Relaxed structures from a DFT study of these cases:
- a single Mo adatom on bare ZrN(100)
- a 2-atom Mo cluster on bare ZrN(100)
- a 3-atom Mo cluster on bare ZrN(100)
- a 4-atom Mo cluster on bare ZrN(100)
- a 5-atom Mo cluster on bare ZrN(100)
- a 6-atom Mo cluster on bare ZrN(100)

They can include metastable forms and reference structures, such as a clean host or a free molecule. Learned potentials proposed many of the starting structures, and made any amorphous part.

A slab (Mo5N52Zr52), relaxed in RPBE with the first 52 atoms held:
109
Lattice="11.6696 0 0 0 11.6696 0 0 0 25.4" pbc="T T F"
N 0 0 2
Zr 2.244 0.449 2
N 4.488 0.898 2
Zr 6.732 1.346 2
N 8.977 1.795 2
Zr 11.221 2.244 2
N 1.795 2.693 2
Zr 4.04 3.142 2
N 6.284 3.591 2
Zr 8.528 4.04 2
N 10.772 4.488 2
Zr 1.346 4.937 2
N 3.591 5.386 2
Zr 5.835 5.835 2
N 8.079 6.284 2
Zr 10.323 6.732 2
N 0.898 7.181 2
Zr 3.142 7.63 2
N 5.386 8.079 2
Zr 7.63 8.528 2
N 9.874 8.977 2
Zr 0.449 9.425 2
N 2.693 9.874 2
Zr 4.937 10.323 2
N 7.181 10.772 2
Zr 9.425 11.221 2
Zr 0 0 4.289
N 2.244 0.449 4.289
Zr 4.488 0.898 4.289
N 6.732 1.346 4.289
Zr 8.977 1.795 4.289
N 11.221 2.244 4.289
Zr 1.795 2.693 4.289
N 4.04 3.142 4.289
Zr 6.284 3.591 4.289
N 8.528 4.04 4.289
Zr 10.772 4.488 4.289
N 1.346 4.937 4.289
Zr 3.591 5.386 4.289
N 5.835 5.835 4.289
Zr 8.079 6.284 4.289
N 10.323 6.732 4.289
Zr 0.898 7.181 4.289
N 3.142 7.63 4.289
Zr 5.386 8.079 4.289
N 7.63 8.528 4.289
Zr 9.874 8.977 4.289
N 0.449 9.425 4.289
Zr 2.693 9.874 4.289
N 4.937 10.323 4.289
Zr 7.181 10.772 4.289
N 9.425 11.221 4.289
Zr 2.248 0.447 6.618
Zr 6.724 1.358 6.605
N 8.981 1.798 6.64
Zr 11.232 2.252 6.606
N 1.797 2.689 6.648
N 6.288 3.592 6.649
Zr 8.53 4.043 6.617
N 3.591 5.386 6.574
Zr 10.321 6.728 6.618
N 0.894 7.18 6.649
N 5.384 8.083 6.648
Zr 7.619 8.52 6.606
N 9.87 8.974 6.64
Zr 0.457 9.414 6.605
Zr 4.934 10.325 6.618
N 7.179 10.776 6.64
Zr 9.425 11.221 6.6
N 0.002 11.665 6.64
N 4.489 0.894 6.678
Zr 4.04 3.132 6.661
N 10.768 4.488 6.678
Zr 1.337 4.936 6.661
Zr 5.845 5.836 6.661
N 8.083 6.284 6.678
Zr 3.141 7.64 6.661
N 2.693 9.878 6.678
Zr 9.001 1.775 8.829
Zr 3.591 5.386 8.836
Zr 9.85 8.996 8.829
Zr 7.201 10.796 8.829
Zr 11.65 11.645 8.829
Zr 4.503 0.868 8.919
Zr 1.743 2.61 8.945
N 4.042 3.134 8.886
Zr 6.366 3.539 8.946
Zr 10.743 4.472 8.92
N 1.338 4.935 8.885
N 5.844 5.837 8.885
Zr 8.108 6.3 8.92
Zr 0.816 7.233 8.946
N 3.139 7.639 8.885
Zr 5.438 8.162 8.945
Zr 2.678 9.904 8.92
N 2.225 0.423 8.987
N 6.761 1.331 8.966
N 11.205 2.215 8.967
N 8.552 4.02 8.986
N 10.299 6.752 8.986
N 7.646 8.557 8.967
N 0.421 9.44 8.966
N 4.956 10.349 8.987
N 9.425 11.221 8.991
Mo 3.963 3.535 10.928
Mo 1.741 5.007 10.927
Mo 5.441 5.763 10.928
Mo 3.218 7.237 10.927
Mo 3.591 5.387 12.527

A slab (Mo5N52Zr52), relaxed in PBEsol with the first 52 atoms held:
109
Lattice="11.6696 0 0 0 11.6696 0 0 0 25.4" pbc="T T F"
N 0 0 2
Zr 2.244 0.449 2
N 4.488 0.898 2
Zr 6.732 1.346 2
N 8.977 1.795 2
Zr 11.221 2.244 2
N 1.795 2.693 2
Zr 4.04 3.142 2
N 6.284 3.591 2
Zr 8.528 4.04 2
N 10.772 4.488 2
Zr 1.346 4.937 2
N 3.591 5.386 2
Zr 5.835 5.835 2
N 8.079 6.284 2
Zr 10.323 6.732 2
N 0.898 7.181 2
Zr 3.142 7.63 2
N 5.386 8.079 2
Zr 7.63 8.528 2
N 9.874 8.977 2
Zr 0.449 9.425 2
N 2.693 9.874 2
Zr 4.937 10.323 2
N 7.181 10.772 2
Zr 9.425 11.221 2
Zr 0 0 4.289
N 2.244 0.449 4.289
Zr 4.488 0.898 4.289
N 6.732 1.346 4.289
Zr 8.977 1.795 4.289
N 11.221 2.244 4.289
Zr 1.795 2.693 4.289
N 4.04 3.142 4.289
Zr 6.284 3.591 4.289
N 8.528 4.04 4.289
Zr 10.772 4.488 4.289
N 1.346 4.937 4.289
Zr 3.591 5.386 4.289
N 5.835 5.835 4.289
Zr 8.079 6.284 4.289
N 10.323 6.732 4.289
Zr 0.898 7.181 4.289
N 3.142 7.63 4.289
Zr 5.386 8.079 4.289
N 7.63 8.528 4.289
Zr 9.874 8.977 4.289
N 0.449 9.425 4.289
Zr 2.693 9.874 4.289
N 4.937 10.323 4.289
Zr 7.181 10.772 4.289
N 9.425 11.221 4.289
Zr 6.724 1.357 6.547
Zr 11.231 2.252 6.548
N 3.591 5.386 6.503
Zr 7.619 8.52 6.547
Zr 0.457 9.415 6.547
Zr 9.425 11.221 6.539
Zr 2.248 0.449 6.556
N 4.489 0.892 6.613
N 8.981 1.796 6.584
N 1.795 2.687 6.589
Zr 4.041 3.13 6.594
N 6.289 3.59 6.589
Zr 8.528 4.043 6.557
N 10.766 4.488 6.613
Zr 1.335 4.935 6.594
Zr 5.847 5.837 6.594
N 8.085 6.284 6.613
Zr 10.323 6.729 6.557
N 0.892 7.182 6.589
Zr 3.14 7.642 6.594
N 5.387 8.085 6.589
N 9.87 8.976 6.584
N 2.692 9.88 6.613
Zr 4.933 10.323 6.557
N 7.181 10.776 6.584
N 0 11.665 6.584
Zr 8.999 1.779 8.73
Zr 3.591 5.386 8.71
Zr 9.852 8.993 8.73
Zr 7.198 10.795 8.73
Zr 11.653 11.647 8.73
Zr 4.503 0.866 8.8
Zr 1.743 2.611 8.83
N 4.04 3.139 8.785
Zr 6.365 3.538 8.831
Zr 10.74 4.473 8.8
N 1.344 4.936 8.785
N 5.838 5.835 8.786
Zr 8.111 6.299 8.8
Zr 0.816 7.233 8.831
N 3.141 7.633 8.786
Zr 5.439 8.161 8.831
Zr 2.678 9.906 8.8
N 2.224 0.424 8.87
N 6.762 1.33 8.855
N 11.204 2.215 8.854
N 8.553 4.02 8.871
N 10.298 6.752 8.871
N 7.647 8.557 8.854
N 0.42 9.442 8.855
N 4.957 10.348 8.87
N 9.425 11.221 8.866
Mo 3.959 3.556 10.774
Mo 1.761 5.014 10.774
Mo 5.42 5.758 10.775
Mo 3.222 7.216 10.774
Mo 3.591 5.386 12.343

A slab (Mo6N52Zr52, net moment 3.1 μB), relaxed in r2SCAN+rVV10 with the first 52 atoms held:
110
Lattice="11.6696 0 0 0 11.6696 0 0 0 25.4" pbc="T T F"
N 0 0 2
Zr 2.244 0.449 2
N 4.488 0.898 2
Zr 6.732 1.346 2
N 8.977 1.795 2
Zr 11.221 2.244 2
N 1.795 2.693 2
Zr 4.04 3.142 2
N 6.284 3.591 2
Zr 8.528 4.04 2
N 10.772 4.488 2
Zr 1.346 4.937 2
N 3.591 5.386 2
Zr 5.835 5.835 2
N 8.079 6.284 2
Zr 10.323 6.732 2
N 0.898 7.181 2
Zr 3.142 7.63 2
N 5.386 8.079 2
Zr 7.63 8.528 2
N 9.874 8.977 2
Zr 0.449 9.425 2
N 2.693 9.874 2
Zr 4.937 10.323 2
N 7.181 10.772 2
Zr 9.425 11.221 2
Zr 0 0 4.289
N 2.244 0.449 4.289
Zr 4.488 0.898 4.289
N 6.732 1.346 4.289
Zr 8.977 1.795 4.289
N 11.221 2.244 4.289
Zr 1.795 2.693 4.289
N 4.04 3.142 4.289
Zr 6.284 3.591 4.289
N 8.528 4.04 4.289
Zr 10.772 4.488 4.289
N 1.346 4.937 4.289
Zr 3.591 5.386 4.289
N 5.835 5.835 4.289
Zr 8.079 6.284 4.289
N 10.323 6.732 4.289
Zr 0.898 7.181 4.289
N 3.142 7.63 4.289
Zr 5.386 8.079 4.289
N 7.63 8.528 4.289
Zr 9.874 8.977 4.289
N 0.449 9.425 4.289
Zr 2.693 9.874 4.289
N 4.937 10.323 4.289
Zr 7.181 10.772 4.289
N 9.425 11.221 4.289
Zr 3.123 7.598 6.541
N 5.394 8.08 6.506
N 2.685 9.874 6.506
Zr 4.956 10.355 6.54
Zr 2.24 0.463 6.608
N 4.486 0.911 6.641
Zr 6.726 1.356 6.574
N 8.977 1.802 6.628
Zr 11.226 2.228 6.565
Zr 4.039 3.142 6.582
Zr 8.524 4.056 6.564
N 10.773 4.482 6.628
Zr 1.354 4.928 6.576
N 3.594 5.373 6.642
Zr 5.839 5.821 6.608
Zr 10.319 6.741 6.573
N 0.886 7.173 6.643
Zr 7.663 8.533 6.621
Zr 0.415 9.42 6.621
N 7.193 10.78 6.642
Zr 9.429 11.212 6.573
N 1.794 2.692 6.655
N 6.285 3.592 6.655
N 8.081 6.287 6.657
N 9.874 8.976 6.68
N 11.668 11.666 6.658
N 3.14 7.622 8.74
Zr 5.366 8.096 8.725
Zr 2.71 9.855 8.724
N 4.94 10.333 8.732
N 2.244 0.427 8.829
Zr 8.97 1.822 8.787
Zr 10.78 4.462 8.787
N 5.835 5.856 8.824
N 7.622 8.532 8.835
N 0.455 9.421 8.83
Zr 11.619 0.034 8.945
Zr 4.519 0.959 8.892
N 6.74 1.371 8.931
N 11.195 2.246 8.892
Zr 1.776 2.699 8.868
N 4.039 3.142 8.922
Zr 6.304 3.586 8.868
N 8.555 4.037 8.89
N 1.34 4.913 8.934
Zr 3.56 5.327 8.892
Zr 8.129 6.247 8.945
N 10.341 6.704 8.888
Zr 0.868 7.109 8.892
Zr 7.213 10.846 8.89
N 9.408 11.248 8.888
Zr 9.873 8.976 8.953
Mo 3.391 8.024 10.744
Mo 4.699 9.957 10.734
Mo 5.774 6.425 10.814
Mo 7.073 8.367 10.82
Mo 0.984 9.576 10.815
Mo 2.311 11.505 10.819

A slab (Mo6N52Zr52, net moment 0.1 μB), relaxed in r2SCAN+rVV10 with the first 52 atoms held:
110
Lattice="11.6696 0 0 0 11.6696 0 0 0 25.4" pbc="T T F"
N 0 0 2
Zr 2.244 0.449 2
N 4.488 0.898 2
Zr 6.732 1.346 2
N 8.977 1.795 2
Zr 11.221 2.244 2
N 1.795 2.693 2
Zr 4.04 3.142 2
N 6.284 3.591 2
Zr 8.528 4.04 2
N 10.772 4.488 2
Zr 1.346 4.937 2
N 3.591 5.386 2
Zr 5.835 5.835 2
N 8.079 6.284 2
Zr 10.323 6.732 2
N 0.898 7.181 2
Zr 3.142 7.63 2
N 5.386 8.079 2
Zr 7.63 8.528 2
N 9.874 8.977 2
Zr 0.449 9.425 2
N 2.693 9.874 2
Zr 4.937 10.323 2
N 7.181 10.772 2
Zr 9.425 11.221 2
Zr 0 0 4.289
N 2.244 0.449 4.289
Zr 4.488 0.898 4.289
N 6.732 1.346 4.289
Zr 8.977 1.795 4.289
N 11.221 2.244 4.289
Zr 1.795 2.693 4.289
N 4.04 3.142 4.289
Zr 6.284 3.591 4.289
N 8.528 4.04 4.289
Zr 10.772 4.488 4.289
N 1.346 4.937 4.289
Zr 3.591 5.386 4.289
N 5.835 5.835 4.289
Zr 8.079 6.284 4.289
N 10.323 6.732 4.289
Zr 0.898 7.181 4.289
N 3.142 7.63 4.289
Zr 5.386 8.079 4.289
N 7.63 8.528 4.289
Zr 9.874 8.977 4.289
N 0.449 9.425 4.289
Zr 2.693 9.874 4.289
N 4.937 10.323 4.289
Zr 7.181 10.772 4.289
N 9.425 11.221 4.289
N 9.875 8.976 6.514
N 11.668 0.007 6.65
Zr 2.226 0.438 6.569
N 4.479 0.896 6.616
Zr 6.738 1.337 6.562
Zr 11.215 2.242 6.585
N 1.793 2.692 6.612
Zr 4.039 3.142 6.569
N 6.286 3.588 6.616
Zr 8.533 4.04 6.578
Zr 1.342 4.941 6.564
N 3.598 5.389 6.612
Zr 5.85 5.845 6.563
N 8.086 6.285 6.637
Zr 10.329 6.713 6.618
N 0.903 7.181 6.622
Zr 3.146 7.633 6.573
Zr 7.614 8.528 6.616
Zr 0.469 9.438 6.598
Zr 4.931 10.322 6.572
N 7.178 10.773 6.623
Zr 9.43 11.247 6.601
N 8.973 1.805 6.66
N 10.773 4.482 6.66
N 5.384 8.08 6.656
N 2.699 9.874 6.655
Zr 9.895 9.005 8.746
Zr 4.456 0.921 8.778
Zr 1.816 2.715 8.78
Zr 6.259 3.573 8.778
Zr 3.619 5.36 8.775
N 10.326 6.718 8.813
N 7.62 8.522 8.811
N 0.472 9.438 8.769
N 9.426 11.247 8.77
Zr 0.041 0.072 8.937
N 2.245 0.46 8.892
N 6.685 1.375 8.865
Zr 8.938 1.81 8.893
N 11.226 2.261 8.909
N 4.04 3.139 8.929
N 8.511 4.023 8.909
Zr 10.793 4.46 8.878
N 1.377 4.917 8.893
N 5.836 5.817 8.894
Zr 8.049 6.229 8.903
Zr 1 7.107 8.883
N 3.189 7.604 8.878
Zr 5.366 8.068 8.871
Zr 2.715 9.865 8.886
N 4.904 10.334 8.901
Zr 7.077 10.836 8.886
Mo 10.303 7.26 10.838
Mo 8.128 8.701 10.838
Mo 0.094 9.215 10.802
Mo 9.358 10.81 10.802
Mo 11.055 10.76 12.547
Mo 9.857 8.95 12.873

A slab (Mo6N52Zr52, net moment 1.7 μB), relaxed in RPBE with the first 52 atoms held:
110
Lattice="11.6696 0 0 0 11.6696 0 0 0 25.4" pbc="T T F"
N 0 0 2
Zr 2.244 0.449 2
N 4.488 0.898 2
Zr 6.732 1.346 2
N 8.977 1.795 2
Zr 11.221 2.244 2
N 1.795 2.693 2
Zr 4.04 3.142 2
N 6.284 3.591 2
Zr 8.528 4.04 2
N 10.772 4.488 2
Zr 1.346 4.937 2
N 3.591 5.386 2
Zr 5.835 5.835 2
N 8.079 6.284 2
Zr 10.323 6.732 2
N 0.898 7.181 2
Zr 3.142 7.63 2
N 5.386 8.079 2
Zr 7.63 8.528 2
N 9.874 8.977 2
Zr 0.449 9.425 2
N 2.693 9.874 2
Zr 4.937 10.323 2
N 7.181 10.772 2
Zr 9.425 11.221 2
Zr 0 0 4.289
N 2.244 0.449 4.289
Zr 4.488 0.898 4.289
N 6.732 1.346 4.289
Zr 8.977 1.795 4.289
N 11.221 2.244 4.289
Zr 1.795 2.693 4.289
N 4.04 3.142 4.289
Zr 6.284 3.591 4.289
N 8.528 4.04 4.289
Zr 10.772 4.488 4.289
N 1.346 4.937 4.289
Zr 3.591 5.386 4.289
N 5.835 5.835 4.289
Zr 8.079 6.284 4.289
N 10.323 6.732 4.289
Zr 0.898 7.181 4.289
N 3.142 7.63 4.289
Zr 5.386 8.079 4.289
N 7.63 8.528 4.289
Zr 9.874 8.977 4.289
N 0.449 9.425 4.289
Zr 2.693 9.874 4.289
N 4.937 10.323 4.289
Zr 7.181 10.772 4.289
N 9.425 11.221 4.289
N 5.394 8.079 6.543
N 2.685 9.874 6.543
Zr 2.239 0.462 6.65
Zr 6.728 1.357 6.613
N 8.975 1.802 6.645
Zr 11.223 2.23 6.602
Zr 4.039 3.142 6.624
Zr 8.526 4.053 6.602
N 10.774 4.482 6.646
Zr 1.352 4.927 6.614
Zr 5.84 5.821 6.649
Zr 10.322 6.739 6.615
Zr 3.127 7.604 6.578
Zr 4.952 10.349 6.577
Zr 9.427 11.214 6.614
N 4.486 0.906 6.668
N 1.792 2.69 6.676
N 6.287 3.594 6.675
N 3.593 5.378 6.668
N 8.08 6.287 6.689
N 0.891 7.175 6.673
Zr 7.658 8.53 6.661
N 9.874 8.976 6.701
Zr 0.421 9.422 6.661
N 7.188 10.779 6.672
N -0.001 11.665 6.689
Zr 8.97 1.821 8.835
Zr 10.78 4.463 8.835
N 3.14 7.621 8.817
Zr 5.368 8.096 8.784
Zr 2.709 9.855 8.784
N 4.94 10.333 8.809
N 2.239 0.432 8.905
Zr 4.522 0.964 8.939
Zr 1.777 2.705 8.91
Zr 6.302 3.579 8.909
Zr 3.557 5.322 8.94
N 5.84 5.85 8.901
Zr 0.866 7.105 8.939
N 7.627 8.528 8.924
N 0.451 9.425 8.921
Zr 7.215 10.849 8.938
Zr 11.609 0.042 8.994
N 6.742 1.371 9.01
N 11.194 2.25 8.971
N 4.039 3.142 9.017
N 8.555 4.034 8.97
N 1.337 4.914 9.013
Zr 8.14 6.242 8.993
N 10.342 6.703 8.978
Zr 9.874 8.976 8.974
N 9.407 11.25 8.978
Mo 3.401 8.014 10.845
Mo 4.693 9.961 10.834
Mo 5.781 6.406 10.907
Mo 7.063 8.349 10.926
Mo 1 9.599 10.922
Mo 2.298 11.53 10.91

A slab (Mo6N52Zr52), relaxed in PBEsol with the first 52 atoms held:
110
Lattice="11.6696 0 0 0 11.6696 0 0 0 25.4" pbc="T T F"
N 0 0 2
Zr 2.244 0.449 2
N 4.488 0.898 2
Zr 6.732 1.346 2
N 8.977 1.795 2
Zr 11.221 2.244 2
N 1.795 2.693 2
Zr 4.04 3.142 2
N 6.284 3.591 2
Zr 8.528 4.04 2
N 10.772 4.488 2
Zr 1.346 4.937 2
N 3.591 5.386 2
Zr 5.835 5.835 2
N 8.079 6.284 2
Zr 10.323 6.732 2
N 0.898 7.181 2
Zr 3.142 7.63 2
N 5.386 8.079 2
Zr 7.63 8.528 2
N 9.874 8.977 2
Zr 0.449 9.425 2
N 2.693 9.874 2
Zr 4.937 10.323 2
N 7.181 10.772 2
Zr 9.425 11.221 2
Zr 0 0 4.289
N 2.244 0.449 4.289
Zr 4.488 0.898 4.289
N 6.732 1.346 4.289
Zr 8.977 1.795 4.289
N 11.221 2.244 4.289
Zr 1.795 2.693 4.289
N 4.04 3.142 4.289
Zr 6.284 3.591 4.289
N 8.528 4.04 4.289
Zr 10.772 4.488 4.289
N 1.346 4.937 4.289
Zr 3.591 5.386 4.289
N 5.835 5.835 4.289
Zr 8.079 6.284 4.289
N 10.323 6.732 4.289
Zr 0.898 7.181 4.289
N 3.142 7.63 4.289
Zr 5.386 8.079 4.289
N 7.63 8.528 4.289
Zr 9.874 8.977 4.289
N 0.449 9.425 4.289
Zr 2.693 9.874 4.289
N 4.937 10.323 4.289
Zr 7.181 10.772 4.289
N 9.425 11.221 4.289
Zr 11.225 2.229 6.546
Zr 8.525 4.055 6.545
Zr 3.125 7.601 6.523
N 5.393 8.079 6.476
N 2.686 9.876 6.476
Zr 4.954 10.352 6.52
Zr 2.24 0.463 6.592
N 4.489 0.908 6.607
Zr 6.728 1.357 6.551
N 8.976 1.801 6.591
N 1.792 2.693 6.614
Zr 4.039 3.142 6.566
N 6.287 3.591 6.613
N 10.774 4.482 6.591
Zr 1.351 4.927 6.553
N 3.59 5.375 6.607
Zr 5.838 5.821 6.59
N 8.079 6.287 6.628
Zr 10.32 6.742 6.558
N 0.889 7.172 6.61
Zr 7.657 8.531 6.6
N 9.874 8.976 6.639
Zr 0.422 9.421 6.599
N 7.19 10.782 6.609
Zr 9.428 11.212 6.557
N 0 11.666 6.628
Zr 8.972 1.819 8.737
Zr 10.777 4.465 8.737
N 3.142 7.621 8.724
Zr 5.359 8.1 8.663
Zr 2.717 9.85 8.663
N 4.939 10.334 8.712
N 2.24 0.425 8.823
Zr 4.521 0.964 8.825
Zr 1.779 2.708 8.794
Zr 6.301 3.575 8.793
Zr 3.557 5.322 8.825
N 5.838 5.856 8.815
Zr 0.866 7.105 8.826
N 7.619 8.528 8.826
N 0.457 9.424 8.819
Zr 7.216 10.849 8.825
Zr 11.61 0.037 8.875
N 6.743 1.373 8.883
N 11.195 2.249 8.858
N 4.039 3.142 8.903
N 8.554 4.034 8.856
N 1.337 4.911 8.885
Zr 8.138 6.246 8.876
N 10.341 6.7 8.869
Zr 9.874 8.976 8.85
N 9.408 11.253 8.869
Mo 3.405 8.032 10.699
Mo 4.694 9.955 10.685
Mo 5.766 6.445 10.763
Mo 7.035 8.362 10.77
Mo 1.018 9.578 10.765
Mo 2.313 11.478 10.768

A slab (Mo6N52Zr52, net moment 0.1 μB), relaxed in RPBE with the first 52 atoms held:
110
Lattice="11.6696 0 0 0 11.6696 0 0 0 25.4" pbc="T T F"
N 0 0 2
Zr 2.244 0.449 2
N 4.488 0.898 2
Zr 6.732 1.346 2
N 8.977 1.795 2
Zr 11.221 2.244 2
N 1.795 2.693 2
Zr 4.04 3.142 2
N 6.284 3.591 2
Zr 8.528 4.04 2
N 10.772 4.488 2
Zr 1.346 4.937 2
N 3.591 5.386 2
Zr 5.835 5.835 2
N 8.079 6.284 2
Zr 10.323 6.732 2
N 0.898 7.181 2
Zr 3.142 7.63 2
N 5.386 8.079 2
Zr 7.63 8.528 2
N 9.874 8.977 2
Zr 0.449 9.425 2
N 2.693 9.874 2
Zr 4.937 10.323 2
N 7.181 10.772 2
Zr 9.425 11.221 2
Zr 0 0 4.289
N 2.244 0.449 4.289
Zr 4.488 0.898 4.289
N 6.732 1.346 4.289
Zr 8.977 1.795 4.289
N 11.221 2.244 4.289
Zr 1.795 2.693 4.289
N 4.04 3.142 4.289
Zr 6.284 3.591 4.289
N 8.528 4.04 4.289
Zr 10.772 4.488 4.289
N 1.346 4.937 4.289
Zr 3.591 5.386 4.289
N 5.835 5.835 4.289
Zr 8.079 6.284 4.289
N 10.323 6.732 4.289
Zr 0.898 7.181 4.289
N 3.142 7.63 4.289
Zr 5.386 8.079 4.289
N 7.63 8.528 4.289
Zr 9.874 8.977 4.289
N 0.449 9.425 4.289
Zr 2.693 9.874 4.289
N 4.937 10.323 4.289
Zr 7.181 10.772 4.289
N 9.425 11.221 4.289
Zr 2.228 0.44 6.608
N 4.48 0.896 6.639
Zr 6.736 1.339 6.602
Zr 11.217 2.241 6.624
N 1.794 2.692 6.634
Zr 4.04 3.141 6.605
N 6.286 3.588 6.639
Zr 8.531 4.041 6.618
Zr 1.344 4.941 6.603
N 3.598 5.388 6.636
Zr 5.848 5.843 6.604
Zr 3.145 7.632 6.612
N 9.875 8.977 6.554
Zr 0.466 9.437 6.641
Zr 4.932 10.323 6.611
Zr 9.43 11.244 6.644
N 11.667 0.005 6.679
N 8.973 1.803 6.687
N 10.774 4.482 6.679
N 8.085 6.285 6.667
Zr 10.327 6.714 6.664
N 0.902 7.181 6.655
N 5.383 8.079 6.675
Zr 7.615 8.526 6.662
N 2.697 9.874 6.682
N 7.179 10.773 6.655
Zr 4.458 0.919 8.829
Zr 1.817 2.714 8.83
Zr 6.261 3.574 8.831
Zr 3.617 5.359 8.827
Zr 9.892 9.005 8.811
N 0.471 9.434 8.847
N 9.422 11.246 8.849
Zr 8.939 1.817 8.938
Zr 10.796 4.45 8.913
N 10.328 6.717 8.895
Zr 1 7.107 8.94
Zr 5.356 8.066 8.904
N 7.617 8.524 8.893
Zr 2.721 9.868 8.932
Zr 7.076 10.837 8.94
Zr 0.044 0.074 8.99
N 2.249 0.462 8.974
N 6.688 1.373 8.951
N 11.229 2.259 8.993
N 4.041 3.139 9.002
N 8.513 4.024 9.001
N 1.376 4.913 8.981
N 5.832 5.818 8.984
Zr 8.046 6.228 8.958
N 3.182 7.603 8.963
N 4.905 10.334 8.992
Mo 10.303 7.263 10.935
Mo 8.129 8.703 10.937
Mo 0.094 9.224 10.907
Mo 9.368 10.814 10.908
Mo 11.07 10.78 12.697
Mo 9.861 8.955 13.019

A slab (Mo6N52Zr52), relaxed in PBEsol with the first 52 atoms held:
110
Lattice="11.6696 0 0 0 11.6696 0 0 0 25.4" pbc="T T F"
N 0 0 2
Zr 2.244 0.449 2
N 4.488 0.898 2
Zr 6.732 1.346 2
N 8.977 1.795 2
Zr 11.221 2.244 2
N 1.795 2.693 2
Zr 4.04 3.142 2
N 6.284 3.591 2
Zr 8.528 4.04 2
N 10.772 4.488 2
Zr 1.346 4.937 2
N 3.591 5.386 2
Zr 5.835 5.835 2
N 8.079 6.284 2
Zr 10.323 6.732 2
N 0.898 7.181 2
Zr 3.142 7.63 2
N 5.386 8.079 2
Zr 7.63 8.528 2
N 9.874 8.977 2
Zr 0.449 9.425 2
N 2.693 9.874 2
Zr 4.937 10.323 2
N 7.181 10.772 2
Zr 9.425 11.221 2
Zr 0 0 4.289
N 2.244 0.449 4.289
Zr 4.488 0.898 4.289
N 6.732 1.346 4.289
Zr 8.977 1.795 4.289
N 11.221 2.244 4.289
Zr 1.795 2.693 4.289
N 4.04 3.142 4.289
Zr 6.284 3.591 4.289
N 8.528 4.04 4.289
Zr 10.772 4.488 4.289
N 1.346 4.937 4.289
Zr 3.591 5.386 4.289
N 5.835 5.835 4.289
Zr 8.079 6.284 4.289
N 10.323 6.732 4.289
Zr 0.898 7.181 4.289
N 3.142 7.63 4.289
Zr 5.386 8.079 4.289
N 7.63 8.528 4.289
Zr 9.874 8.977 4.289
N 0.449 9.425 4.289
Zr 2.693 9.874 4.289
N 4.937 10.323 4.289
Zr 7.181 10.772 4.289
N 9.425 11.221 4.289
Zr 2.228 0.438 6.55
Zr 6.737 1.34 6.545
Zr 4.041 3.141 6.543
Zr 1.343 4.941 6.545
Zr 5.849 5.845 6.547
N 9.874 8.976 6.486
N 11.668 0.007 6.616
N 4.48 0.899 6.582
N 8.973 1.806 6.621
Zr 11.217 2.239 6.562
N 1.797 2.692 6.58
N 6.284 3.589 6.582
Zr 8.53 4.044 6.558
N 10.774 4.479 6.614
N 3.598 5.386 6.58
N 8.084 6.285 6.603
Zr 10.328 6.712 6.599
N 0.903 7.18 6.593
Zr 3.144 7.632 6.553
N 5.381 8.08 6.609
Zr 7.613 8.524 6.598
Zr 0.467 9.439 6.577
N 2.7 9.874 6.616
Zr 4.934 10.324 6.552
N 7.179 10.774 6.593
Zr 9.43 11.246 6.579
Zr 4.46 0.917 8.73
Zr 1.814 2.712 8.731
Zr 6.264 3.574 8.732
Zr 3.617 5.362 8.728
Zr 9.895 9.009 8.686
N 6.687 1.375 8.842
Zr 8.941 1.821 8.817
Zr 10.795 4.446 8.795
Zr 8.046 6.227 8.838
N 10.329 6.72 8.805
Zr 1.004 7.105 8.821
Zr 5.35 8.067 8.788
N 7.62 8.527 8.804
N 0.472 9.434 8.751
Zr 2.725 9.87 8.812
Zr 7.072 10.84 8.821
N 9.421 11.247 8.753
Zr 0.045 0.076 8.869
N 2.25 0.464 8.861
N 11.229 2.26 8.874
N 4.04 3.139 8.876
N 8.512 4.024 8.88
N 1.378 4.912 8.866
N 5.832 5.816 8.868
N 3.183 7.602 8.85
N 4.904 10.334 8.875
Mo 0.077 9.209 10.748
Mo 9.364 10.793 10.75
Mo 10.29 7.281 10.78
Mo 8.152 8.701 10.781
Mo 11.064 10.766 12.485
Mo 9.866 8.962 12.821
